Relaxed structures from a DFT study of the solute Au on the (111) surface of Ni (Fm-3m); unreconstructed, with the B step (close-packed, with a triangular microfacet), on the vicinal (332) surface with terraces 11.3 Å wide, one Au per 7.3 Å of step

They can include metastable forms, forms that only their symmetry keeps from distorting, and reference structures, such as a clean host or a free molecule. Many lattices were held, and may come from another functional.

A slab (1 Au and 80 Ni atoms, net moment 52.4 μB), relaxed in PBEsol with the first 39 atoms held:
81
Lattice="7.3442 0 0 0 11.4825 0 0 0 23.6" pbc="T T F"
Ni 1.224 7.307 5.502
Ni 3.672 7.307 5.502
Ni 6.12 7.307 5.502
Ni 0 9.395 5.871
Ni 2.448 9.395 5.871
Ni 4.896 9.395 5.871
Ni 1.224 0 6.24
Ni 3.672 0 6.24
Ni 6.12 0 6.24
Ni 0 2.088 6.609
Ni 2.448 2.088 6.609
Ni 4.896 2.088 6.609
Ni 1.224 4.175 6.978
Ni 3.672 4.175 6.978
Ni 6.12 4.175 6.978
Ni 0 6.263 7.348
Ni 2.448 6.263 7.348
Ni 4.896 6.263 7.348
Ni 1.224 8.351 7.717
Ni 3.672 8.351 7.717
Ni 6.12 8.351 7.717
Ni 0 10.439 8.086
Ni 2.448 10.439 8.086
Ni 4.896 10.439 8.086
Ni 1.224 1.044 8.455
Ni 3.672 1.044 8.455
Ni 6.12 1.044 8.455
Ni 0 3.132 8.824
Ni 2.448 3.132 8.824
Ni 4.896 3.132 8.824
Ni 1.224 5.219 9.193
Ni 3.672 5.219 9.193
Ni 6.12 5.219 9.193
Ni 0 7.307 9.562
Ni 2.448 7.307 9.562
Ni 4.896 7.307 9.562
Ni 1.224 9.395 9.931
Ni 3.672 9.395 9.931
Ni 6.12 9.395 9.931
Ni 0 11.478 10.295
Ni 2.446 11.481 10.292
Ni 4.898 11.481 10.292
Ni 1.224 2.085 10.665
Ni 3.672 2.087 10.665
Ni 6.121 2.085 10.665
Ni 0 4.169 11.031
Ni 2.448 4.168 11.03
Ni 4.896 4.168 11.03
Ni 1.224 6.25 11.408
Ni 3.672 6.25 11.409
Ni 6.12 6.25 11.408
Ni 0 8.339 11.791
Ni 2.448 8.342 11.783
Ni 4.896 8.342 11.783
Ni 1.224 10.437 12.148
Ni 3.672 10.441 12.131
Ni 6.12 10.437 12.148
Ni 0 1.038 12.503
Ni 2.449 1.041 12.495
Ni 4.895 1.041 12.495
Ni 1.225 3.134 12.864
Ni 3.672 3.136 12.863
Ni 6.12 3.134 12.864
Ni 0 5.242 13.269
Ni 2.453 5.239 13.27
Ni 4.891 5.239 13.27
Ni 1.258 7.259 13.623
Ni 3.672 7.302 13.62
Ni 6.087 7.259 13.623
Ni 2.496 9.397 13.967
Ni 4.849 9.397 13.967
Ni 3.672 0.015 14.32
Ni 1.253 0.056 14.344
Ni 6.091 0.056 14.344
Au 0 9.344 14.301
Ni 0 2.083 14.691
Ni 2.453 2.083 14.689
Ni 4.891 2.083 14.689
Ni 1.224 4.122 14.989
Ni 3.672 4.12 14.992
Ni 6.12 4.122 14.989

A slab (1 Au and 80 Ni atoms, net moment 52.3 μB), relaxed in PBEsol with the first 39 atoms held:
81
Lattice="7.3442 0 0 0 11.4825 0 0 0 23.6" pbc="T T F"
Ni 1.224 7.307 5.502
Ni 3.672 7.307 5.502
Ni 6.12 7.307 5.502
Ni 0 9.395 5.871
Ni 2.448 9.395 5.871
Ni 4.896 9.395 5.871
Ni 1.224 0 6.24
Ni 3.672 0 6.24
Ni 6.12 0 6.24
Ni 0 2.088 6.609
Ni 2.448 2.088 6.609
Ni 4.896 2.088 6.609
Ni 1.224 4.175 6.978
Ni 3.672 4.175 6.978
Ni 6.12 4.175 6.978
Ni 0 6.263 7.348
Ni 2.448 6.263 7.348
Ni 4.896 6.263 7.348
Ni 1.224 8.351 7.717
Ni 3.672 8.351 7.717
Ni 6.12 8.351 7.717
Ni 0 10.439 8.086
Ni 2.448 10.439 8.086
Ni 4.896 10.439 8.086
Ni 1.224 1.044 8.455
Ni 3.672 1.044 8.455
Ni 6.12 1.044 8.455
Ni 0 3.132 8.824
Ni 2.448 3.132 8.824
Ni 4.896 3.132 8.824
Ni 1.224 5.219 9.193
Ni 3.672 5.219 9.193
Ni 6.12 5.219 9.193
Ni 0 7.307 9.562
Ni 2.448 7.307 9.562
Ni 4.896 7.307 9.562
Ni 1.224 9.395 9.931
Ni 3.672 9.395 9.931
Ni 6.12 9.395 9.931
Ni 0 0.004 10.291
Ni 2.448 0.003 10.289
Ni 4.897 0.003 10.289
Ni 1.225 2.091 10.674
Ni 3.672 2.092 10.672
Ni 6.119 2.091 10.674
Ni 0 4.167 11.039
Ni 2.448 4.178 11.052
Ni 4.896 4.178 11.052
Ni 1.241 6.275 11.404
Ni 3.672 6.259 11.428
Ni 6.103 6.275 11.404
Ni 0 8.354 11.776
Ni 2.455 8.362 11.767
Ni 4.889 8.362 11.767
Ni 1.224 10.441 12.131
Ni 3.672 10.446 12.128
Ni 6.121 10.441 12.131
Ni 0 1.033 12.505
Ni 2.45 1.03 12.504
Ni 4.894 1.03 12.504
Ni 1.244 3.108 12.896
Ni 3.672 3.13 12.881
Ni 6.1 3.108 12.896
Ni 2.499 5.265 13.331
Ni 4.845 5.265 13.331
Au 0 5.317 13.478
Ni 1.274 7.436 13.626
Ni 3.672 7.364 13.616
Ni 6.07 7.436 13.626
Ni 0 9.435 13.966
Ni 2.459 9.439 13.962
Ni 4.885 9.439 13.962
Ni 1.224 11.475 14.331
Ni 3.672 11.471 14.33
Ni 6.12 11.475 14.331
Ni 0 2.025 14.713
Ni 2.46 2.008 14.706
Ni 4.884 2.008 14.706
Ni 3.672 4.048 15.029
Ni 1.29 3.981 15.121
Ni 6.054 3.981 15.121

A slab (1 Au and 80 Ni atoms, net moment 52.3 μB), relaxed in PBEsol with the first 39 atoms held:
81
Lattice="7.3442 0 0 0 11.4825 0 0 0 23.6" pbc="T T F"
Ni 1.224 7.307 5.502
Ni 3.672 7.307 5.502
Ni 6.12 7.307 5.502
Ni 0 9.395 5.871
Ni 2.448 9.395 5.871
Ni 4.896 9.395 5.871
Ni 1.224 0 6.24
Ni 3.672 0 6.24
Ni 6.12 0 6.24
Ni 0 2.088 6.609
Ni 2.448 2.088 6.609
Ni 4.896 2.088 6.609
Ni 1.224 4.175 6.978
Ni 3.672 4.175 6.978
Ni 6.12 4.175 6.978
Ni 0 6.263 7.348
Ni 2.448 6.263 7.348
Ni 4.896 6.263 7.348
Ni 1.224 8.351 7.717
Ni 3.672 8.351 7.717
Ni 6.12 8.351 7.717
Ni 0 10.439 8.086
Ni 2.448 10.439 8.086
Ni 4.896 10.439 8.086
Ni 1.224 1.044 8.455
Ni 3.672 1.044 8.455
Ni 6.12 1.044 8.455
Ni 0 3.132 8.824
Ni 2.448 3.132 8.824
Ni 4.896 3.132 8.824
Ni 1.224 5.219 9.193
Ni 3.672 5.219 9.193
Ni 6.12 5.219 9.193
Ni 0 7.307 9.562
Ni 2.448 7.307 9.562
Ni 4.896 7.307 9.562
Ni 1.224 9.395 9.931
Ni 3.672 9.395 9.931
Ni 6.12 9.395 9.931
Ni 0 0 10.292
Ni 2.449 0 10.292
Ni 4.896 0 10.291
Ni 1.224 2.088 10.671
Ni 3.672 2.087 10.669
Ni 6.12 2.087 10.669
Ni 0.001 4.173 11.041
Ni 2.447 4.173 11.041
Ni 4.896 4.174 11.037
Ni 1.224 6.253 11.41
Ni 3.671 6.257 11.411
Ni 6.121 6.257 11.411
Ni 0.001 8.344 11.78
Ni 2.447 8.344 11.78
Ni 4.896 8.344 11.78
Ni 1.224 10.435 12.136
Ni 3.672 10.433 12.133
Ni 6.121 10.433 12.133
Ni 0.001 1.037 12.505
Ni 2.447 1.037 12.505
Ni 4.896 1.029 12.501
Ni 1.224 3.14 12.878
Ni 3.675 3.134 12.866
Ni 6.117 3.134 12.866
Ni 2.463 5.267 13.268
Ni 4.896 5.272 13.274
Ni 7.329 5.267 13.268
Ni 1.224 7.324 13.619
Ni 3.674 7.333 13.619
Ni 6.118 7.333 13.619
Ni 0.001 9.399 13.961
Ni 2.447 9.399 13.961
Ni 4.896 9.407 13.961
Ni 1.224 11.473 14.324
Ni 3.669 11.472 14.326
Ni 6.123 11.472 14.326
Ni 2.46 2.04 14.696
Ni 4.896 2.04 14.686
Ni 7.332 2.04 14.696
Ni 3.729 4.105 14.995
Ni 6.064 4.105 14.995
Au 1.224 4.237 15.283

A slab (1 Au and 81 Ni atoms, net moment 53.1 μB), relaxed in PBEsol with the first 39 atoms held:
82
Lattice="7.3442 0 0 0 11.4825 0 0 0 23.6" pbc="T T F"
Ni 1.224 7.307 5.502
Ni 3.672 7.307 5.502
Ni 6.12 7.307 5.502
Ni 0 9.395 5.871
Ni 2.448 9.395 5.871
Ni 4.896 9.395 5.871
Ni 1.224 0 6.24
Ni 3.672 0 6.24
Ni 6.12 0 6.24
Ni 0 2.088 6.609
Ni 2.448 2.088 6.609
Ni 4.896 2.088 6.609
Ni 1.224 4.175 6.978
Ni 3.672 4.175 6.978
Ni 6.12 4.175 6.978
Ni 0 6.263 7.348
Ni 2.448 6.263 7.348
Ni 4.896 6.263 7.348
Ni 1.224 8.351 7.717
Ni 3.672 8.351 7.717
Ni 6.12 8.351 7.717
Ni 0 10.439 8.086
Ni 2.448 10.439 8.086
Ni 4.896 10.439 8.086
Ni 1.224 1.044 8.455
Ni 3.672 1.044 8.455
Ni 6.12 1.044 8.455
Ni 0 3.132 8.824
Ni 2.448 3.132 8.824
Ni 4.896 3.132 8.824
Ni 1.224 5.219 9.193
Ni 3.672 5.219 9.193
Ni 6.12 5.219 9.193
Ni 0 7.307 9.562
Ni 2.448 7.307 9.562
Ni 4.896 7.307 9.562
Ni 1.224 9.395 9.931
Ni 3.672 9.395 9.931
Ni 6.12 9.395 9.931
Ni 0 11.48 10.293
Ni 2.448 11.48 10.292
Ni 4.896 11.48 10.293
Ni 1.224 2.084 10.664
Ni 3.672 2.084 10.664
Ni 6.12 2.087 10.669
Ni 0.001 4.175 11.041
Ni 2.448 4.175 11.043
Ni 4.895 4.175 11.041
Ni 1.221 6.262 11.407
Ni 3.675 6.262 11.407
Ni 6.12 6.256 11.417
Ni 0.001 8.347 11.783
Ni 2.448 8.349 11.779
Ni 4.896 8.347 11.783
Ni 1.227 10.434 12.145
Ni 3.669 10.434 12.145
Ni 6.12 10.437 12.139
Ni 0 1.033 12.506
Ni 2.448 1.034 12.504
Ni 4.896 1.033 12.506
Ni 1.22 3.128 12.864
Ni 3.676 3.128 12.864
Ni 6.12 3.135 12.868
Ni 2.448 5.231 13.234
Ni 4.902 5.255 13.285
Ni 7.339 5.255 13.285
Ni 1.203 7.348 13.62
Ni 3.693 7.348 13.62
Ni 6.12 7.329 13.617
Ni 2.448 9.404 13.988
Ni 4.901 9.413 13.969
Ni 7.339 9.413 13.969
Ni 1.223 0.001 14.334
Ni 3.673 0.001 14.334
Ni 6.12 11.481 14.332
Ni 0.003 2.067 14.689
Ni 2.448 2.062 14.686
Ni 4.893 2.067 14.689
Ni 1.214 4.107 15.026
Ni 3.682 4.107 15.026
Ni 6.12 4.104 14.998
Au 2.448 6.288 15.572

A slab (1 Au and 81 Ni atoms, net moment 53.4 μB), relaxed in PBEsol with the first 39 atoms held:
82
Lattice="7.3442 0 0 0 11.4825 0 0 0 23.6" pbc="T T F"
Ni 1.224 7.307 5.502
Ni 3.672 7.307 5.502
Ni 6.12 7.307 5.502
Ni 0 9.395 5.871
Ni 2.448 9.395 5.871
Ni 4.896 9.395 5.871
Ni 1.224 0 6.24
Ni 3.672 0 6.24
Ni 6.12 0 6.24
Ni 0 2.088 6.609
Ni 2.448 2.088 6.609
Ni 4.896 2.088 6.609
Ni 1.224 4.175 6.978
Ni 3.672 4.175 6.978
Ni 6.12 4.175 6.978
Ni 0 6.263 7.348
Ni 2.448 6.263 7.348
Ni 4.896 6.263 7.348
Ni 1.224 8.351 7.717
Ni 3.672 8.351 7.717
Ni 6.12 8.351 7.717
Ni 0 10.439 8.086
Ni 2.448 10.439 8.086
Ni 4.896 10.439 8.086
Ni 1.224 1.044 8.455
Ni 3.672 1.044 8.455
Ni 6.12 1.044 8.455
Ni 0 3.132 8.824
Ni 2.448 3.132 8.824
Ni 4.896 3.132 8.824
Ni 1.224 5.219 9.193
Ni 3.672 5.219 9.193
Ni 6.12 5.219 9.193
Ni 0 7.307 9.562
Ni 2.448 7.307 9.562
Ni 4.896 7.307 9.562
Ni 1.224 9.395 9.931
Ni 3.672 9.395 9.931
Ni 6.12 9.395 9.931
Ni 2.451 0.001 10.291
Ni 4.896 0.001 10.29
Ni 7.342 0.001 10.291
Ni 1.224 2.087 10.67
Ni 3.674 2.087 10.671
Ni 6.118 2.087 10.671
Ni 0 4.175 11.039
Ni 2.448 4.175 11.039
Ni 4.896 4.173 11.039
Ni 1.224 6.26 11.424
Ni 3.672 6.254 11.414
Ni 6.12 6.254 11.414
Ni 0 8.345 11.787
Ni 2.448 8.345 11.787
Ni 4.896 8.344 11.781
Ni 1.224 10.438 12.126
Ni 3.671 10.433 12.138
Ni 6.122 10.433 12.138
Ni 0.002 1.033 12.506
Ni 2.446 1.033 12.506
Ni 4.896 1.026 12.511
Ni 1.224 3.136 12.867
Ni 3.673 3.136 12.867
Ni 6.12 3.136 12.867
Ni 0 5.258 13.285
Ni 2.449 5.258 13.285
Ni 4.896 5.256 13.283
Ni 1.224 7.317 13.638
Ni 3.677 7.312 13.618
Ni 6.115 7.312 13.618
Ni 2.474 9.392 13.962
Ni 4.896 9.4 13.958
Ni 7.318 9.392 13.962
Ni 1.224 0.024 14.338
Ni 3.675 -0.001 14.341
Ni 6.117 -0.001 14.341
Ni 2.452 2.074 14.688
Ni 4.896 2.063 14.689
Ni 7.341 2.074 14.688
Ni 1.224 4.114 14.992
Ni 3.674 4.111 14.991
Ni 6.119 4.111 14.991
Au 1.224 9.729 16.091

A slab (1 Au and 81 Ni atoms, net moment 53.4 μB), relaxed in PBEsol with the first 39 atoms held:
82
Lattice="7.3442 0 0 0 11.4825 0 0 0 23.6" pbc="T T F"
Ni 1.224 7.307 5.502
Ni 3.672 7.307 5.502
Ni 6.12 7.307 5.502
Ni 0 9.395 5.871
Ni 2.448 9.395 5.871
Ni 4.896 9.395 5.871
Ni 1.224 0 6.24
Ni 3.672 0 6.24
Ni 6.12 0 6.24
Ni 0 2.088 6.609
Ni 2.448 2.088 6.609
Ni 4.896 2.088 6.609
Ni 1.224 4.175 6.978
Ni 3.672 4.175 6.978
Ni 6.12 4.175 6.978
Ni 0 6.263 7.348
Ni 2.448 6.263 7.348
Ni 4.896 6.263 7.348
Ni 1.224 8.351 7.717
Ni 3.672 8.351 7.717
Ni 6.12 8.351 7.717
Ni 0 10.439 8.086
Ni 2.448 10.439 8.086
Ni 4.896 10.439 8.086
Ni 1.224 1.044 8.455
Ni 3.672 1.044 8.455
Ni 6.12 1.044 8.455
Ni 0 3.132 8.824
Ni 2.448 3.132 8.824
Ni 4.896 3.132 8.824
Ni 1.224 5.219 9.193
Ni 3.672 5.219 9.193
Ni 6.12 5.219 9.193
Ni 0 7.307 9.562
Ni 2.448 7.307 9.562
Ni 4.896 7.307 9.562
Ni 1.224 9.395 9.931
Ni 3.672 9.395 9.931
Ni 6.12 9.395 9.931
Ni 0 0 10.292
Ni 2.451 0 10.292
Ni 4.893 0 10.292
Ni 1.226 2.087 10.67
Ni 3.672 2.089 10.667
Ni 6.118 2.087 10.67
Ni 0 4.173 11.037
Ni 2.448 4.173 11.039
Ni 4.896 4.173 11.039
Ni 1.224 6.254 11.414
Ni 3.672 6.255 11.414
Ni 6.12 6.254 11.414
Ni 0 8.346 11.79
Ni 2.448 8.346 11.788
Ni 4.896 8.346 11.788
Ni 1.224 10.436 12.133
Ni 3.672 10.433 12.147
Ni 6.12 10.436 12.133
Ni 0 1.035 12.501
Ni 2.445 1.031 12.509
Ni 4.899 1.031 12.509
Ni 1.221 3.133 12.869
Ni 3.672 3.135 12.866
Ni 6.123 3.133 12.869
Ni 0 5.255 13.282
Ni 2.449 5.257 13.283
Ni 4.895 5.257 13.283
Ni 1.229 7.309 13.62
Ni 3.672 7.32 13.623
Ni 6.116 7.309 13.62
Ni 0 9.368 13.956
Ni 2.448 9.398 13.974
Ni 4.896 9.398 13.974
Ni 1.255 0.016 14.335
Ni 3.672 0.003 14.332
Ni 6.089 0.016 14.335
Ni 0 2.063 14.704
Ni 2.454 2.076 14.689
Ni 4.891 2.076 14.689
Ni 1.223 4.114 14.991
Ni 3.672 4.117 14.992
Ni 6.121 4.114 14.991
Au 0 10.443 16.204
